Relaxed structures from a DFT study of an ordered monolayer of the aminosilane C16H34F3NSi (O-H* + R-SiMe2(NMe2) → O-SiMe2R* + HNMe2, R = 12,12,12-trifluorododecyl) on α-cristobalite SiO2(101) with 4.9 single silanols per nm²; 2.45 molecules per nm², 2 per cell

They can include metastable forms, forms that only their symmetry keeps from distorting, and reference structures, such as a clean host or a free molecule. Many lattices were held, and may come from another functional. Learned potentials proposed many of the starting structures, and made any amorphous part.

A free molecule (16 C, 3 F, 34 H, 1 N and 1 Si atoms), relaxed in rev-vdW-DF2:
55
pbc="F F F"
C -1.902 -1.279 -5.661
N -1.215 -0.028 -5.94
C -1.894 0.747 -6.966
Si 0.52 0.069 -5.758
C 1.446 -0.893 -7.091
C 1.026 1.877 -5.849
C 0.979 -0.649 -4.075
C 0.311 0.029 -2.872
C 0.719 -0.578 -1.528
C 0.091 0.121 -0.322
C 0.517 -0.481 1.017
C -0.085 0.23 2.228
C 0.358 -0.368 3.563
C -0.232 0.347 4.778
C 0.219 -0.252 6.11
C -0.369 0.471 7.322
C 0.096 -0.151 8.64
C -0.462 0.54 9.857
F -1.831 0.513 9.887
F -0.095 1.859 9.921
F -0.031 -0.045 11.017
H -2.946 -1.083 -5.352
H -1.409 -1.822 -4.841
H -1.945 -1.956 -6.542
H -1.389 1.71 -7.126
H -1.945 0.219 -7.943
H -2.935 0.963 -6.66
H 1.181 -1.963 -7.07
H 2.538 -0.82 -6.957
H 1.209 -0.511 -8.097
H 0.432 2.5 -5.162
H 2.086 1.98 -5.566
H 0.921 2.293 -6.863
H 2.08 -0.572 -3.981
H 0.766 -1.735 -4.063
H 0.56 1.107 -2.867
H -0.789 -0.021 -2.979
H 0.445 -1.651 -1.516
H 1.821 -0.545 -1.435
H -1.012 0.083 -0.408
H 0.361 1.194 -0.342
H 0.235 -1.551 1.043
H 1.621 -0.454 1.091
H -1.189 0.199 2.161
H 0.193 1.301 2.199
H 0.075 -1.437 3.596
H 1.462 -0.343 3.625
H -1.336 0.319 4.721
H 0.049 1.417 4.746
H 1.324 -0.227 6.166
H -0.065 -1.321 6.145
H -0.079 1.535 7.296
H -1.471 0.442 7.272
H -0.208 -1.208 8.705
H 1.194 -0.116 8.727

A free molecule (16 C, 3 F, 34 H, 1 N and 1 Si atoms), relaxed in rev-vdW-DF2:
55
pbc="F F F"
C 1.641 1.41 -7.379
N 0.924 0.199 -7.018
C 1.65 -0.999 -7.404
Si -0.189 0.179 -5.676
C -1.264 1.719 -5.774
C -1.264 -1.358 -5.819
C 0.707 0.154 -4.008
C -0.197 0.132 -2.766
C 0.576 0.112 -1.445
C -0.323 0.088 -0.21
C 0.449 0.061 1.11
C -0.457 0.024 2.34
C 0.308 -0.026 3.662
C -0.605 -0.096 4.886
C 0.156 -0.18 6.21
C -0.771 -0.288 7.421
C 0.008 -0.391 8.733
C -0.878 -0.539 9.942
F -1.656 -1.666 9.883
F -1.735 0.52 10.093
F -0.15 -0.626 11.098
H 2.64 1.473 -6.896
H 1.07 2.305 -7.094
H 1.805 1.454 -8.473
H 2.651 -1.064 -6.923
H 1.086 -1.903 -7.135
H 1.813 -1.02 -8.498
H -2.098 1.645 -5.058
H -1.697 1.836 -6.78
H -0.709 2.639 -5.532
H -1.695 -1.446 -6.828
H -0.709 -2.285 -5.603
H -2.098 -1.305 -5.102
H 1.378 -0.727 -3.991
H 1.375 1.036 -3.962
H -0.866 1.014 -2.775
H -0.862 -0.752 -2.803
H 1.239 0.997 -1.401
H 1.244 -0.77 -1.431
H -0.987 -0.796 -0.258
H -0.99 0.971 -0.224
H 1.108 0.948 1.166
H 1.119 -0.819 1.123
H -1.12 0.909 2.334
H -1.123 -0.857 2.274
H 0.982 -0.904 3.66
H 0.963 0.862 3.742
H -1.268 0.789 4.902
H -1.27 -0.975 4.793
H 0.806 0.708 6.319
H 0.832 -1.055 6.186
H -1.42 -1.173 7.311
H -1.438 0.59 7.458
H 0.683 -1.261 8.723
H 0.627 0.506 8.896

A free molecule (16 C, 3 F, 34 H, 1 N and 1 Si atoms), relaxed in rev-vdW-DF2:
55
pbc="F F F"
C -0.187 0.005 -8.282
N 0.407 0.175 -6.966
C 1.759 0.704 -7.052
Si -0.586 0.516 -5.571
C -2.109 -0.584 -5.642
C -1.146 2.319 -5.508
C 0.422 0.133 -4.021
C -0.361 0.263 -2.705
C 0.481 -0.048 -1.465
C -0.297 0.066 -0.155
C 0.541 -0.259 1.082
C -0.237 -0.146 2.393
C 0.601 -0.475 3.628
C -0.172 -0.342 4.94
C 0.668 -0.665 6.175
C -0.106 -0.503 7.484
C 0.758 -0.827 8.704
C 0.04 -0.639 10.015
F -0.38 0.652 10.198
F -1.074 -1.432 10.117
F 0.842 -0.947 11.081
H 0.44 -0.663 -8.902
H -1.184 -0.451 -8.207
H -0.288 0.965 -8.836
H 2.408 0.017 -7.626
H 1.8 1.693 -7.559
H 2.201 0.819 -6.052
H -1.834 -1.646 -5.745
H -2.692 -0.475 -4.714
H -2.779 -0.321 -6.475
H -1.787 2.52 -4.635
H -1.723 2.585 -6.409
H -0.283 3.004 -5.452
H 1.302 0.801 -3.979
H 0.824 -0.893 -4.116
H -0.771 1.286 -2.61
H -1.235 -0.415 -2.718
H 0.897 -1.069 -1.558
H 1.351 0.635 -1.438
H -1.173 -0.61 -0.19
H -0.706 1.09 -0.059
H 0.949 -1.283 0.986
H 1.416 0.416 1.117
H -0.642 0.879 2.49
H -1.114 -0.819 2.357
H 0.996 -1.505 3.538
H 1.486 0.189 3.657
H -0.567 0.688 5.027
H -1.055 -1.007 4.915
H 1.559 -0.009 6.193
H 1.051 -1.7 6.097
H -0.481 0.531 7.565
H -0.991 -1.162 7.476
H 1.106 -1.873 8.675
H 1.652 -0.183 8.735

A free molecule (16 C, 3 F, 34 H, 1 N and 1 Si atoms), relaxed in rev-vdW-DF2:
55
pbc="F F F"
C 2.194 -0.69 -5.371
N 1.11 -0.441 -6.305
C 1.607 -0.057 -7.618
Si -0.444 0.161 -5.778
C -0.47 2.046 -5.657
C -1.741 -0.372 -7.03
C -0.851 -0.586 -4.091
C -0.321 0.153 -2.854
C -0.688 -0.534 -1.537
C -0.15 0.187 -0.301
C -0.541 -0.488 1.014
C 0.011 0.22 2.251
C -0.398 -0.45 3.563
C 0.153 0.256 4.802
C -0.263 -0.412 6.112
C 0.284 0.304 7.347
C -0.141 -0.385 8.645
C 0.368 0.307 9.882
F 1.736 0.377 9.913
F -0.092 1.593 9.985
F -0.019 -0.342 11.024
H 2.81 0.215 -5.169
H 1.805 -1.059 -4.411
H 2.876 -1.462 -5.774
H 0.776 0.079 -8.325
H 2.268 -0.845 -8.025
H 2.196 0.887 -7.595
H -1.444 2.415 -5.293
H -0.289 2.508 -6.641
H 0.306 2.417 -4.968
H -1.551 0.034 -8.035
H -2.736 -0.014 -6.718
H -1.784 -1.469 -7.111
H -0.508 -1.639 -4.082
H -1.955 -0.64 -4.027
H -0.717 1.185 -2.841
H 0.779 0.257 -2.908
H -0.306 -1.573 -1.551
H -1.789 -0.616 -1.465
H -0.514 1.232 -0.298
H 0.953 0.249 -0.366
H -1.644 -0.537 1.084
H -0.189 -1.537 1.006
H 1.115 0.259 2.188
H -0.333 1.271 2.255
H -1.502 -0.487 3.625
H -0.056 -1.502 3.559
H -0.187 1.308 4.805
H 1.258 0.291 4.744
H 0.081 -1.464 6.113
H -1.367 -0.451 6.169
H 1.386 0.339 7.297
H -0.067 1.35 7.354
H -1.239 -0.424 8.729
H 0.228 -1.423 8.681

A slab (28 C, 6 F, 62 H, 32 O and 18 Si atoms), relaxed in rev-vdW-DF2 with the first 20 atoms held:
146
Lattice="7.4545 -6.3459 0 5.4021 6.3459 0 0 0 48" pbc="T T F"
H 10.807 -0.359 1
H 7.08 2.814 1
H 5.457 -2.989 1.474
H 1.73 0.184 1.474
O 9.588 -2.071 2.332
O 5.86 1.102 2.332
Si 10.316 -0.631 2.355
Si 6.589 2.542 2.355
Si 5.981 -2.879 2.843
Si 2.254 0.294 2.843
O 9.267 0.518 2.774
O 5.539 3.691 2.774
O 7.454 -3.53 2.898
O 3.727 -0.357 2.898
Si 8.959 -3.156 3.345
O 6.11 -1.333 3.29
Si 5.232 0.017 3.345
O 2.383 1.84 3.29
O 11.533 -0.595 3.414
O 7.806 2.577 3.414
O 5.014 -3.664 3.895
O 1.284 -0.498 3.897
Si 9.11 1.715 3.87
Si 5.377 4.883 3.868
O 8.918 -2.503 4.847
O 5.271 0.68 4.83
O 5.171 4.232 5.344
O 8.97 1.098 5.369
O 4.026 -1.07 6.339
Si 4.718 0.402 6.329
Si 8.449 -2.757 6.387
O 7.781 -4.237 6.473
O 3.625 1.536 6.733
Si 5.85 4.368 6.821
O 7.378 -1.644 6.909
Si 9.603 1.276 6.864
O 7.332 3.699 6.86
O 11.074 0.596 7.018
O 0.632 -0.415 7.209
O 4.375 -3.503 7.274
Si 7.214 -5.409 7.444
O 9.743 -2.632 7.368
Si 3.413 -2.188 7.353
O 5.951 0.506 7.385
Si 3.505 2.739 7.836
Si 7.229 -0.364 7.913
O 8.586 0.541 7.897
O 4.894 3.589 7.888
O 3.293 -1.624 8.884
O 7.4 -4.982 9.006
O 3.225 2.162 9.343
H 4.101 -1.419 9.388
O 6.941 -0.777 9.461
H 10.253 -0.603 9.504
H 2.317 1.828 9.493
H 6.134 2.318 9.554
H 4.743 -3.841 9.908
H 4.324 4.892 9.88
H 7.833 2.309 10.091
C 11.09 -0.664 10.217
Si 6.594 -5.392 10.436
C 6.808 2.023 10.371
H 4.175 0.251 10.715
C 5.443 -3.955 10.752
H 6.027 -3.024 10.831
Si 6.663 0.212 10.809
H 1.646 -0.872 11.095
H 10.686 -0.986 11.19
H 6.53 2.624 11.255
C 4.932 -0.139 11.416
H 8.739 -2.082 11.546
H 4.751 -1.209 11.6
H 4.851 -4.084 11.671
C 7.843 -5.59 11.831
H 8.629 -4.814 11.751
H 8.846 0.407 11.867
C 1.034 -0.635 11.986
H 5.65 4.934 12.028
C 7.934 -0.158 12.139
H 3.178 -2.283 12.446
H 4.775 0.388 12.373
C 8.336 -1.604 12.458
H 3.27 3.252 12.69
H 7.291 -5.345 12.762
H 7.453 -2.203 12.753
H 7.556 0.334 13.06
C 1.904 -0.729 13.244
H 2.632 0.103 13.23
C 2.672 -2.046 13.4
H 10.083 -0.791 13.433
H 5.25 -3.16 13.585
C 9.387 -1.644 13.576
H 7.367 3.466 13.578
C 10.222 -2.92 13.663
H 9.57 -3.798 13.831
H 5.347 2.299 13.86
H 1.27 -0.561 14.138
H 4.274 -1.041 14.443
C 4.702 -3.146 14.546
C 3.704 -1.987 14.531
H 8.891 -1.456 14.549
H 9.566 2.232 14.603
H 7.373 -4.063 14.728
H 4.381 4.462 14.658
C 4.8 2.353 14.823
C 3.813 3.517 14.775
H 4.251 1.396 14.919
H 7.423 1.356 15.097
H 3.184 -1.931 15.505
H 6.281 -5.148 15.601
C 6.776 -4.158 15.656
C 5.716 -3.056 15.689
H 6.216 -2.068 15.651
H 3.298 3.599 15.753
H 6.322 3.452 15.9
H 2.02 1.263 16.028
C 6.822 1.35 16.027
C 5.796 2.481 15.976
H 6.296 0.377 16.051
H 9.374 0.292 16.368
H 5.18 -3.082 16.658
H 0.812 0.13 16.662
C 7.71 -4.134 16.867
H 8.216 -3.151 16.928
C 1.306 1.097 16.854
H 5.239 2.512 16.932
C 7.756 1.45 17.232
H 8.288 2.42 17.207
H 8.241 -0.656 17.349
F 4.042 0.018 17.294
C 8.773 0.31 17.296
F 11.487 -0.8 17.508
H 7.105 -4.219 17.79
F 2.488 -1.329 18.069
C 2.058 1.024 18.185
H 7.152 1.455 18.159
C 3.062 -0.095 18.251
H 10.277 1.391 18.446
H 2.604 1.96 18.388
C 9.704 0.451 18.502
C 10.703 -0.668 18.626
F 10.099 -1.888 18.817
H 1.353 0.863 19.018
H 9.13 0.473 19.443
F 3.705 -0.139 19.459
F 11.557 -0.486 19.68

A slab (28 C, 6 F, 62 H, 32 O and 18 Si atoms), relaxed in rev-vdW-DF2 with the first 20 atoms held:
146
Lattice="9.1294 3.173 0 1.6749 9.5189 0 0 0 48" pbc="T T F"
H 7.08 2.814 1
H 3.353 5.987 1
H 7.132 6.53 1.474
H 3.405 9.703 1.474
O 2.133 4.275 2.332
O 7.535 10.621 2.332
Si 6.589 2.542 2.355
Si 2.862 5.715 2.355
O 5.539 3.691 2.774
Si 7.656 6.64 2.843
O 1.812 6.864 2.774
Si 3.929 9.813 2.843
O 9.129 5.989 2.898
O 5.402 9.162 2.898
O 2.383 1.84 3.29
Si 1.505 3.19 3.345
O 7.785 8.186 3.29
Si 6.907 9.536 3.345
O 4.078 5.75 3.414
O 9.481 12.096 3.414
Si 5.38 4.888 3.881
O 6.69 5.849 3.895
Si 1.65 8.059 3.868
O 2.96 9.021 3.895
O 1.494 3.839 4.841
O 6.955 10.167 4.845
O 5.193 4.325 5.401
O 1.432 7.441 5.355
Si 0.845 3.596 6.311
O 9.224 5.322 6.318
O 5.468 8.503 6.268
Si 6.274 9.923 6.296
O 3.579 1.639 6.594
O 8.924 7.953 6.684
Si 5.697 4.521 6.947
Si 1.955 7.648 6.884
O 3.421 6.975 7.102
O 7.162 3.858 7.18
O 2.13 9.221 7.248
O 2.04 3.645 7.423
Si 8.72 4.242 7.439
O 5.831 6.09 7.364
Si 4.949 7.461 7.415
O 7.4 9.937 7.477
Si 3.351 2.748 7.769
O 4.637 3.739 7.915
Si 8.737 9.077 7.858
O 10.023 10.092 7.879
O 5.108 8.223 8.845
O 8.921 4.824 8.956
H 0.715 1.833 9.229
O 2.995 1.973 9.181
O 8.572 8.399 9.323
H 5.072 10.605 9.278
H 2.499 5.486 9.616
H 2.382 7.601 9.987
H 4.931 5.511 10.182
H 2.1 3.914 10.334
H 9.451 11.149 10.371
C 2.047 5.001 10.492
Si 4.796 7.934 10.476
H 2.71 9.241 10.581
H 6.493 6.148 10.681
C 2.971 8.177 10.71
Si 9.396 8.673 10.768
C 5.408 6.212 10.895
H 6.664 9.428 11.172
C 9.094 10.485 11.171
H 8.02 10.68 11.292
H 2.657 5.231 11.379
H 8.629 5.584 11.443
H 5.088 10.225 11.439
C 5.629 9.265 11.489
H 4.996 3.699 11.625
H 2.655 7.884 11.723
H 1.123 2.861 11.974
H 9.584 10.789 12.109
C 9.18 6.138 12.225
C 8.771 7.618 12.202
C 5.106 5.74 12.328
H 7.68 7.711 12.33
H 6.453 4.06 12.549
C 5.361 4.24 12.52
H 4.052 5.961 12.589
H 5.645 8.961 12.551
H 8.728 3.461 12.812
H 5.71 6.314 13.058
H 9.212 8.124 13.09
H 7.059 11.211 13.103
H 1.259 0.71 13.245
C 0.206 0.812 13.575
H 3.603 3.581 13.599
C 8.952 5.464 13.581
C 4.699 3.628 13.759
H 7.889 5.569 13.878
C 5.25 2.231 14.056
H 10.45 10.83 14.158
H 9.542 5.998 14.355
H 5.16 10.558 14.446
H 6.266 2.337 14.484
H 3.028 7.976 14.511
H 4.851 4.281 14.641
H 7.439 9.233 14.56
C 0.032 0.123 14.928
C 1.999 8.141 14.889
C 6.082 10.868 14.978
H 5.417 8.044 15.25
H 8.123 3.45 15.283
C 6.875 9.637 15.425
H 1.366 5.487 15.467
H 0.691 0.605 15.675
H 3.086 5.741 15.8
H 4.077 1.913 15.867
H 7.722 7.137 15.963
C 6.046 8.507 16.036
C 2.07 5.945 16.191
C 1.838 7.455 16.245
H 7.64 9.964 16.156
H 5.731 5.692 16.262
H 9.951 10.828 16.636
C 6.934 7.44 16.679
H 1.488 3.277 16.806
H 5.349 8.912 16.793
H 2.537 7.91 16.972
C 6.174 6.197 17.139
F 5.973 3.231 17.184
H 3.197 3.58 17.165
H 7.962 4.948 17.264
C 2.171 3.766 17.524
H 7.461 7.892 17.542
C 1.907 5.271 17.553
H 5.335 6.49 17.795
C 7.092 5.224 17.883
H 10.014 8.635 17.934
F 1.46 0.948 18.115
C 6.415 3.939 18.276
H 2.596 5.745 18.278
F 3.567 1.363 18.586
H 7.476 5.681 18.81
C 2 3.142 18.911
C 2.283 1.665 18.956
F 7.247 3.107 18.97
F 5.313 4.149 19.07
H 0.971 3.282 19.282
H 2.68 3.618 19.636
F 2.101 1.146 20.207

A slab (28 C, 6 F, 62 H, 32 O and 18 Si atoms), relaxed in rev-vdW-DF2 with the first 20 atoms held:
146
Lattice="7.4545 -6.3459 0 5.4021 6.3459 0 0 0 48" pbc="T T F"
H 10.807 -0.359 1
H 7.08 2.814 1
H 5.457 -2.989 1.474
H 1.73 0.184 1.474
O 9.588 -2.071 2.332
O 5.86 1.102 2.332
Si 10.316 -0.631 2.355
Si 6.589 2.542 2.355
Si 5.981 -2.879 2.843
Si 2.254 0.294 2.843
O 9.267 0.518 2.774
O 5.539 3.691 2.774
O 7.454 -3.53 2.898
O 3.727 -0.357 2.898
Si 8.959 -3.156 3.345
O 6.11 -1.333 3.29
Si 5.232 0.017 3.345
O 2.383 1.84 3.29
O 11.533 -0.595 3.414
O 7.806 2.577 3.414
O 5.014 -3.665 3.896
O 1.285 -0.498 3.897
Si 9.11 1.715 3.869
Si 5.377 4.883 3.868
O 5.269 0.685 4.827
O 8.918 -2.51 4.851
O 5.177 4.234 5.347
O 8.966 1.094 5.367
O 4.032 -1.08 6.325
Si 4.719 0.396 6.325
Si 8.454 -2.769 6.392
O 7.783 -4.247 6.476
O 3.623 1.523 6.741
Si 5.854 4.364 6.825
O 7.382 -1.659 6.92
Si 9.604 1.267 6.86
O 7.339 3.7 6.865
O 11.074 0.583 7.006
O 0.633 -0.421 7.223
O 4.38 -3.513 7.27
Si 3.426 -2.193 7.347
Si 7.209 -5.416 7.446
O 9.748 -2.646 7.373
O 5.958 0.501 7.373
Si 3.513 2.728 7.842
Si 7.229 -0.371 7.913
O 8.588 0.533 7.896
O 4.902 3.577 7.887
O 3.326 -1.621 8.878
O 7.375 -4.984 9.009
H 6.935 2.239 9.301
H 4.143 -1.51 9.396
O 3.238 2.156 9.353
O 6.924 -0.766 9.462
H 10.254 -0.637 9.496
H 2.335 1.812 9.506
H 4.339 4.883 9.868
H 10.023 2.408 9.959
C 11.091 -0.689 10.211
Si 6.567 -5.403 10.435
C 6.715 2.055 10.363
H 5.745 2.535 10.572
C 5.39 -3.985 10.748
H 5.953 -3.037 10.735
H 4.156 0.154 10.777
Si 6.646 0.229 10.807
H 7.489 2.573 10.951
H 1.643 -0.841 11.119
H 10.691 -1.025 11.181
C 4.948 -0.185 11.466
H 8.713 -2.072 11.556
H 4.876 -4.078 11.718
H 4.82 -1.258 11.677
C 7.809 -5.578 11.841
H 8.583 -4.789 11.766
H 8.872 0.415 11.789
C 1.019 -0.612 12.004
H 5.647 4.943 12.038
C 7.955 -0.117 12.106
H 4.796 0.357 12.415
H 3.173 -2.235 12.481
C 8.326 -1.563 12.459
H 3.248 3.268 12.703
H 7.245 -5.339 12.768
H 7.432 -2.136 12.773
H 7.614 0.414 13.019
C 1.879 -0.698 13.27
H 2.602 0.139 13.261
C 2.651 -2.012 13.429
H 10.091 -0.76 13.412
H 5.242 -3.094 13.619
C 9.384 -1.6 13.572
H 7.348 3.496 13.588
C 10.202 -2.887 13.674
H 9.538 -3.754 13.85
H 5.323 2.326 13.869
H 1.236 -0.534 14.158
H 8.896 -1.391 14.544
H 4.23 -1.006 14.508
C 4.682 -3.108 14.574
C 3.671 -1.959 14.573
H 9.556 2.264 14.603
H 4.366 4.49 14.667
H 7.356 -4.007 14.761
C 4.776 2.379 14.832
C 3.793 3.547 14.786
H 4.224 1.425 14.927
H 7.403 1.389 15.099
H 3.14 -1.929 15.542
H 6.27 -5.119 15.607
C 6.755 -4.126 15.684
C 5.683 -3.034 15.73
H 6.173 -2.041 15.721
H 3.281 3.633 15.763
H 6.296 3.476 15.915
H 6.279 0.4 16.046
C 6.802 1.375 16.03
C 5.772 2.503 15.985
H 2.005 1.312 16.061
H 9.376 0.351 16.364
H 5.137 -3.088 16.693
H 0.804 0.159 16.671
C 7.68 -4.113 16.901
C 1.287 1.128 16.879
H 5.216 2.526 16.942
H 8.177 -3.127 16.982
C 7.735 1.47 17.236
H 8.254 2.447 17.225
H 8.247 -0.632 17.315
F 4.031 0.068 17.331
C 8.766 0.343 17.286
F 11.49 -0.745 17.506
H 7.07 -4.219 17.819
F 2.481 -1.305 18.066
C 2.031 1.043 18.215
H 7.13 1.455 18.163
C 3.042 -0.069 18.275
H 2.568 1.98 18.434
C 9.683 0.47 18.504
H 10.248 1.417 18.473
C 10.69 -0.642 18.616
F 10.094 -1.87 18.773
H 1.321 0.866 19.041
H 9.099 0.467 19.439
F 3.673 -0.129 19.488
F 11.53 -0.474 19.685
